Relaxed crystal structures

K2ZnCl2F2 (I4/mmm), relaxed in r2SCAN:
{"group": "I4/mmm", "cell": {"a": 4.287, "c": 14.947}, "sites": [["K", "4e", 0, 0, 0.3763], ["Zn", "2a", 0, 0, 0], ["Cl", "4e", 0, 0, 0.1584], ["F", "4c", 0, 0.5, 0]]}

K2MgCl2F2 (I4/mmm), relaxed in r2SCAN:
{"group": "I4/mmm", "cell": {"a": 4.196, "c": 15.443}, "sites": [["K", "4e", 0, 0, 0.3714], ["Mg", "2a", 0, 0, 0], ["Cl", "4e", 0, 0, 0.1613], ["F", "4c", 0, 0.5, 0]]}

K2LaClF4 (P4/mmm), relaxed in r2SCAN:
{"group": "P4/mmm", "cell": {"a": 4.063, "c": 9.624}, "sites": [["La", "1a", 0, 0, 0], ["K", "2h", 0.5, 0.5, 0.3196], ["F", "4i", 0, 0.5, 0.1396], ["Cl", "1b", 0, 0, 0.5]]}

Rb2LaClF4 (P4/mmm), relaxed in r2SCAN:
{"group": "P4/mmm", "cell": {"a": 4.104, "c": 10.206}, "sites": [["La", "1a", 0, 0, 0], ["Rb", "2h", 0.5, 0.5, 0.3191], ["F", "4i", 0, 0.5, 0.1308], ["Cl", "1b", 0, 0, 0.5]]}

KSr2ClF4 (P4mm), relaxed in r2SCAN:
{"group": "P4mm", "cell": {"a": 4.099, "c": 9.599}, "sites": [["Sr", "1a", 0, 0, 0], ["F", "2c", 0.5, 0, 0.1724], ["Sr", "1b", 0.5, 0.5, 0.3002], ["Cl", "1a", 0, 0, 0.4655], ["K", "1b", 0.5, 0.5, 0.7167], ["F", "2c", 0.5, 0, 0.8699]]}

K2(BF4)Cl (P-4m2), relaxed in r2SCAN:
{"group": "P-4m2", "cell": {"a": 5.875, "c": 4.362}, "sites": [["Cl", "1a", 0, 0, 0], ["B", "1c", 0.5, 0.5, 0.5], ["K", "2g", 0, 0.5, 0.1731], ["F", "4k", 0.3043, 0.5, 0.6844]]}
